Relaxed structures: Im-3 CoSb3(110) on P-4m2 InGaSb2(100) [zincblende (110)]

1 cell of CoSb3(110) on 2 of InGaSb2(100), with [1-1-1] along [011]; the film is strained by +0.2% and −1.4% in the plane and +0.4% along its normal. The learned potential PET-MAD placed the film on the substrate, for up to three pairs of terminations. DFT then relaxed up to 6 Å on each side of the interface, with the rest of the substrate held and the rest of the film rigid, and the same atoms of each slab alone.

The interface (16 Co, 10 Ga, 10 In and 68 Sb atoms), relaxed in r2SCAN+rVV10:
104
Lattice="4.4447 6.3882 0 -4.4447 6.3882 0 0 0 60.48" pbc="T T F"
Sb -0.003 1.559 6.826
Sb -0.003 7.947 6.826
Ga -2.225 9.146 7.687
Ga 2.219 9.146 7.687
In 0.003 0.08 9.259
In 0.003 6.468 9.259
Sb -2.223 4.735 9.419
Sb 2.222 4.735 9.419
Sb 0 1.708 11.587
Ga -2.222 3.194 11.587
Ga 2.222 3.194 11.587
Sb 0 8.096 11.587
In 0 0 13.809
Sb -2.222 4.681 13.809
Sb 2.222 4.681 13.809
In 0 6.388 13.809
Sb 0 1.708 16.031
Ga -2.222 3.194 16.031
Ga 2.222 3.194 16.031
Sb 0 8.096 16.031
In 0 0 18.254
Sb -2.222 4.681 18.254
Sb 2.222 4.681 18.254
In 0 6.388 18.254
Sb 0 1.708 20.476
Ga -2.222 3.194 20.476
Ga 2.222 3.194 20.476
Sb 0 8.096 20.476
Sb -2.201 4.738 22.662
Sb 2.227 4.667 22.69
In 0.041 6.428 22.733
In 4.431 6.392 22.68
Sb -0.009 1.782 24.833
Ga -2.238 3.24 24.833
Ga -2.19 9.582 24.9
Sb 0.044 8.099 24.989
In -0.025 12.644 26.838
Sb 2.13 4.641 27.131
Sb -2.256 4.515 27.221
In 0.073 6.718 27.501
Co -2.279 6.631 28.513
Sb -1.726 8.967 29.199
Sb 1.261 8.985 29.176
Sb -0.047 0.212 29.686
Sb 1.407 5.613 30.529
Sb -1.512 5.606 30.572
Sb -0.128 2.346 31.522
Co -2.359 3.434 31.529
Co 2.093 3.448 31.555
Sb -0.124 10.879 31.694
Sb -1.542 7.713 32.628
Sb 1.29 7.696 32.608
Sb -0.133 0.205 33.648
Sb -1.623 4.462 33.742
Sb 1.342 4.47 33.734
Co -2.356 6.652 34.762
Co 2.087 6.651 34.76
Sb -1.631 2.448 35.777
Sb 1.35 2.446 35.779
Sb -0.138 6.704 35.883
Sb -3.159 5.591 36.9
Sb 2.889 5.597 36.901
Sb -0.133 8.719 37.916
Co -2.357 3.458 37.963
Co 2.088 3.458 37.962
Sb -0.137 4.583 38.009
Sb -3.159 7.707 39.022
Sb 2.888 7.713 39.026
Sb -0.132 6.6 40.04
Sb -3.081 4.468 40.148
Sb 2.827 4.471 40.145
Co -2.358 6.651 41.163
Co 2.089 6.652 41.164
Sb -1.631 8.836 42.18
Sb 1.35 8.834 42.182
Sb -0.138 0.315 42.286
Sb -1.556 5.597 43.304
Sb 1.286 5.591 43.302
Sb -0.133 2.33 44.319
Co -2.356 3.458 44.365
Co 2.088 3.458 44.366
Sb -0.137 10.971 44.412
Sb -1.556 7.713 45.428
Sb 1.286 7.707 45.424
Sb -0.132 0.212 46.442
Sb -1.617 4.471 46.548
Sb 1.363 4.468 46.551
Co -2.356 6.652 47.567
Co 2.087 6.651 47.565
Sb 1.348 2.44 48.601
Sb -1.614 2.45 48.581
Sb -0.134 6.714 48.7
Sb -3.172 5.564 49.663
Sb 2.86 5.577 49.716
Sb -0.118 8.754 50.734
Co 2.078 3.44 50.788
Co -2.353 3.498 50.773
Sb -0.127 4.654 50.889
Sb -3.129 7.566 51.785
Sb 2.898 7.739 51.775
Sb -3.122 4.588 52.914
Sb -0.132 6.735 52.913
Sb 2.877 4.394 52.976
Co 2.136 6.565 53.692

The strained slab of Im-3 CoSb3(110) alone (16 Co and 48 Sb atoms), relaxed in r2SCAN+rVV10:
64
Lattice="4.4447 6.3882 0 -4.4447 6.3882 0 0 0 38.4" pbc="T T F"
Co -2.272 6.786 6.658
Sb -1.606 8.973 7.344
Sb -0.09 0.194 7.419
Sb 1.37 8.769 7.436
Sb -1.533 5.616 8.591
Sb 1.306 5.822 8.574
Sb -0.123 2.335 9.433
Co 2.083 3.551 9.55
Co -2.349 3.47 9.598
Sb -0.109 11.012 9.611
Sb -1.584 7.802 10.648
Sb 1.268 7.802 10.71
Sb -0.121 0.265 11.643
Sb -1.604 4.521 11.787
Sb 1.347 4.525 11.769
Co -2.343 6.715 12.798
Co 2.1 6.714 12.797
Sb -1.618 2.51 13.814
Sb 1.363 2.508 13.816
Sb -0.125 6.766 13.919
Sb -3.146 5.654 14.936
Sb 2.902 5.66 14.938
Co -2.344 3.521 16
Co 2.101 3.521 15.999
Sb -0.124 4.645 16.046
Sb -0.12 8.781 15.953
Sb -3.146 7.77 17.058
Sb 2.901 7.776 17.062
Sb -0.119 6.662 18.076
Sb -3.068 4.531 18.184
Sb 2.841 4.534 18.182
Co -2.345 6.714 19.199
Co 2.102 6.715 19.201
Sb -1.618 8.899 20.216
Sb 1.363 8.896 20.218
Sb -0.124 0.378 20.322
Sb -1.543 5.66 21.34
Sb 1.299 5.654 21.339
Sb -0.12 2.393 22.355
Co -2.343 3.521 22.401
Co 2.101 3.521 22.402
Sb -0.124 11.033 22.448
Sb -1.543 7.776 23.465
Sb 1.299 7.77 23.461
Sb -0.119 0.274 24.479
Sb -1.604 4.534 24.584
Sb 1.376 4.531 24.587
Co -2.343 6.715 25.603
Co 2.1 6.714 25.602
Sb -1.601 2.513 26.618
Sb 1.361 2.502 26.637
Sb -0.121 6.777 26.736
Sb -3.159 5.627 27.699
Sb 2.873 5.639 27.753
Co 2.091 3.503 28.825
Co -2.34 3.56 28.81
Sb -0.105 8.816 28.77
Sb -0.114 4.716 28.926
Sb -3.116 7.629 29.821
Sb 2.911 7.802 29.812
Sb -0.119 6.797 30.949
Sb 2.89 4.456 31.012
Sb -3.109 4.65 30.95
Co 2.149 6.628 31.729

The interface (16 Co, 10 Ga, 10 In and 68 Sb atoms), relaxed in r2SCAN+rVV10:
104
Lattice="4.4447 6.3882 0 -4.4447 6.3882 0 0 0 60.48" pbc="T T F"
Sb -2.229 4.46 6.906
Sb 2.215 4.46 6.906
In -0.007 5.939 7.656
In -0.007 12.327 7.656
Sb 0.003 1.752 9.348
Ga -2.217 3.246 9.288
Ga 2.228 3.246 9.288
Sb 0.003 8.14 9.348
In 0 0 11.566
Sb -2.222 4.681 11.566
Sb 2.222 4.681 11.566
In 0 6.388 11.566
Sb 0 1.708 13.788
Ga -2.222 3.194 13.788
Ga 2.222 3.194 13.788
Sb 0 8.096 13.788
In 0 0 16.01
Sb -2.222 4.681 16.01
Sb 2.222 4.681 16.01
In 0 6.388 16.01
Sb 0 1.708 18.233
Ga -2.222 3.194 18.233
Ga 2.222 3.194 18.233
Sb 0 8.096 18.233
In 0 0 20.455
Sb -2.222 4.681 20.455
Sb 2.222 4.681 20.455
In 0 6.388 20.455
Sb 0.027 1.758 22.649
Ga 2.211 9.573 22.642
Sb 0.001 8.073 22.702
Ga -2.185 9.61 22.672
Sb -2.192 4.686 24.823
In -4.406 6.385 24.795
Sb 2.271 4.689 24.898
In 0.037 6.403 24.966
Ga 2.117 9.38 26.858
Sb -0.171 1.482 27.206
Sb -0.182 8.088 27.245
Ga 2.185 3.682 27.425
Co 0.062 3.612 28.436
Sb 3.509 5.877 29.117
Sb 0.567 5.958 29.17
Sb -2.189 3.601 29.532
Sb 0.791 2.572 30.493
Sb -0.748 8.984 30.473
Co -0.075 0.404 31.447
Sb -2.286 5.711 31.427
Co -0.064 6.812 31.497
Sb 2.166 7.87 31.583
Sb -0.868 11.068 32.547
Sb 0.744 4.689 32.555
Sb -2.288 3.569 33.56
Sb 0.662 1.433 33.665
Sb -0.813 7.832 33.665
Co -0.066 3.625 34.687
Co -0.068 10.012 34.685
Sb -3.787 5.809 35.702
Sb -0.805 5.807 35.704
Sb 2.152 3.676 35.808
Sb -0.87 2.564 36.825
Sb 0.733 8.958 36.826
Sb 2.156 5.691 37.841
Co -0.067 0.431 37.888
Co -0.067 6.819 37.887
Sb -2.292 7.944 37.934
Sb -0.87 4.68 38.947
Sb 0.733 11.074 38.951
Sb 2.157 3.573 39.965
Sb -0.792 1.441 40.073
Sb 0.672 7.832 40.07
Co -0.068 3.624 41.088
Co -0.066 10.013 41.089
Sb 0.658 5.809 42.104
Sb 3.639 5.807 42.107
Sb -2.293 3.676 42.21
Sb 0.733 2.57 43.228
Sb -0.87 8.952 43.227
Sb -2.288 5.691 44.244
Co -0.067 0.431 44.29
Co -0.067 6.819 44.29
Sb 2.153 7.944 44.336
Sb -0.87 11.068 45.349
Sb 0.733 4.686 45.353
Sb -2.288 3.573 46.367
Sb 0.672 1.444 46.472
Sb -0.792 7.829 46.475
Co -0.066 3.625 47.492
Co -0.068 10.012 47.49
Sb -3.769 5.811 48.506
Sb -0.808 5.801 48.525
Sb 2.155 3.687 48.625
Sb -0.883 2.537 49.587
Sb 0.705 8.938 49.641
Co -0.064 0.47 50.698
Sb 2.171 5.726 50.659
Co -0.078 6.801 50.713
Sb -2.282 8.015 50.814
Sb -0.84 4.539 51.71
Sb 0.743 11.101 51.7
Sb -0.833 1.561 52.839
Sb 2.157 3.708 52.837
Sb 0.721 7.755 52.901
Co -0.02 9.926 53.617

The interface (16 Co, 10 Ga, 10 In and 68 Sb atoms), relaxed in r2SCAN+rVV10:
104
Lattice="4.4447 6.3882 0 -4.4447 6.3882 0 0 0 60.48" pbc="T T F"
Sb -0.003 1.559 6.762
Sb -0.003 7.947 6.762
Ga -2.225 9.146 7.623
Ga 2.219 9.146 7.623
In 0.003 0.08 9.195
In 0.003 6.468 9.195
Sb -2.223 4.735 9.355
Sb 2.222 4.735 9.355
Sb 0 1.708 11.523
Ga -2.222 3.194 11.523
Ga 2.222 3.194 11.523
Sb 0 8.096 11.523
In 0 0 13.745
Sb -2.222 4.681 13.745
Sb 2.222 4.681 13.745
In 0 6.388 13.745
Sb 0 1.708 15.967
Ga -2.222 3.194 15.967
Ga 2.222 3.194 15.967
Sb 0 8.096 15.967
In 0 0 18.19
Sb -2.222 4.681 18.19
Sb 2.222 4.681 18.19
In 0 6.388 18.19
Sb 0 1.708 20.412
Ga -2.222 3.194 20.412
Ga 2.222 3.194 20.412
Sb 0 8.096 20.412
Sb 2.203 4.701 22.602
In -0.042 6.389 22.64
In 0.011 12.751 22.613
Sb -2.236 4.634 22.653
Sb -0.043 1.767 24.767
Ga 2.197 3.178 24.776
Sb -0.087 8.031 24.894
Ga 2.102 9.57 24.906
Sb 2.31 4.951 26.818
In -4.172 6.665 27.079
In -0.253 6.356 27.221
Sb -2.299 4.27 27.322
Co -0.161 10.928 28.417
Sb -0.518 8.53 29.164
Sb 0.895 2.112 29.298
Sb 2.168 4.7 29.765
Sb -3.655 5.559 30.466
Sb -0.721 5.623 30.499
Sb 2.253 7.44 30.583
Co 0.044 1.346 31.541
Co 0.057 7.763 31.581
Sb -0.676 3.572 32.516
Sb 0.772 9.954 32.541
Sb -2.172 7.803 32.653
Sb 0.851 6.703 33.697
Sb 3.699 6.698 33.69
Sb 2.279 3.44 34.695
Co 0.055 4.568 34.741
Co 0.055 10.956 34.742
Sb -2.17 5.692 34.788
Sb -0.747 2.429 35.8
Sb 0.856 8.823 35.804
Sb -2.165 7.71 36.818
Sb 0.795 5.581 36.924
Sb 3.775 5.578 36.926
Co 0.054 1.373 37.941
Co 0.056 7.762 37.943
Sb 0.781 3.558 38.958
Sb -0.683 9.943 38.96
Sb 2.274 7.813 39.064
Sb -3.589 6.707 40.082
Sb -0.747 6.701 40.081
Sb -2.166 3.44 41.097
Co 0.055 4.568 41.144
Co 0.055 10.956 41.143
Sb 2.275 5.692 41.19
Sb 0.856 2.434 42.207
Sb -0.747 8.817 42.203
Sb 2.28 7.709 43.221
Sb -3.65 5.581 43.326
Sb -0.669 5.578 43.329
Co 0.056 1.374 44.345
Co 0.054 7.761 44.344
Sb -0.683 3.555 45.363
Sb 0.781 9.946 45.361
Sb -2.17 7.813 45.467
Sb 0.856 6.707 46.485
Sb 3.698 6.701 46.483
Sb 2.279 3.44 47.5
Co 0.055 4.568 47.546
Co 0.055 10.956 47.547
Sb -2.17 5.692 47.593
Sb -0.743 2.426 48.578
Sb 0.85 8.818 48.568
Sb -2.173 7.733 49.629
Sb 3.755 5.546 49.773
Sb 0.799 5.557 49.754
Co 0.039 1.367 50.732
Co 0.06 7.774 50.685
Sb 2.259 8.222 51.683
Sb 0.799 3.496 51.839
Sb -0.687 9.909 51.836
Sb -0.767 6.761 52.793
Sb -3.6 6.724 52.906
Sb -2.421 3.932 53.595
Co -0.136 4.665 53.726

The strained slab of Im-3 CoSb3(110) alone (16 Co and 48 Sb atoms), relaxed in r2SCAN+rVV10:
64
Lattice="4.4447 6.3882 0 -4.4447 6.3882 0 0 0 38.4" pbc="T T F"
Co -0.097 10.768 6.609
Sb 2.056 5.064 6.783
Sb 0.955 2.341 7.434
Sb -0.627 8.607 7.441
Sb -0.746 5.548 8.476
Sb -3.699 5.552 8.505
Sb 2.224 7.169 8.748
Co 0.01 1.328 9.591
Co 0.022 7.655 9.67
Sb -0.735 3.533 10.552
Sb 0.732 9.898 10.573
Sb -2.208 7.704 10.723
Sb 0.814 6.634 11.796
Sb 3.666 6.644 11.768
Sb 2.237 3.368 12.753
Co 0.014 4.495 12.799
Sb -2.211 5.62 12.845
Co 0.014 10.884 12.8
Sb -0.788 2.356 13.858
Sb 0.814 8.75 13.862
Sb -2.207 7.637 14.876
Sb 0.753 5.508 14.982
Sb 3.734 5.505 14.984
Co 0.013 1.3 15.999
Co 0.015 7.69 16.001
Sb 0.739 3.485 17.016
Sb -0.724 9.871 17.018
Sb 2.233 7.741 17.122
Sb -3.63 6.634 18.14
Sb -0.789 6.629 18.139
Sb -2.207 3.368 19.155
Co 0.014 4.495 19.202
Sb 2.233 5.62 19.248
Co 0.014 10.884 19.201
Sb 0.814 2.362 20.265
Sb -0.789 8.744 20.261
Sb 2.238 7.637 21.279
Sb -3.692 5.508 21.384
Sb -0.711 5.505 21.387
Co 0.015 1.301 22.403
Co 0.013 7.689 22.402
Sb -0.724 3.483 23.421
Sb 0.739 9.873 23.419
Sb -2.212 7.741 23.524
Sb 0.814 6.634 24.543
Sb 3.656 6.629 24.541
Sb 2.237 3.368 25.558
Co 0.014 4.495 25.604
Co 0.014 10.884 25.605
Sb -2.211 5.62 25.651
Sb -0.785 2.353 26.636
Sb 0.809 8.745 26.626
Sb -2.214 7.661 27.687
Sb 0.757 5.485 27.812
Sb 3.713 5.474 27.831
Co 0.018 7.701 28.743
Co -0.003 1.295 28.79
Sb 2.217 8.15 29.741
Sb 0.758 3.423 29.896
Sb -0.728 9.837 29.894
Sb -0.809 6.688 30.851
Sb -3.641 6.651 30.964
Sb -2.462 3.86 31.653
Co -0.178 4.592 31.784
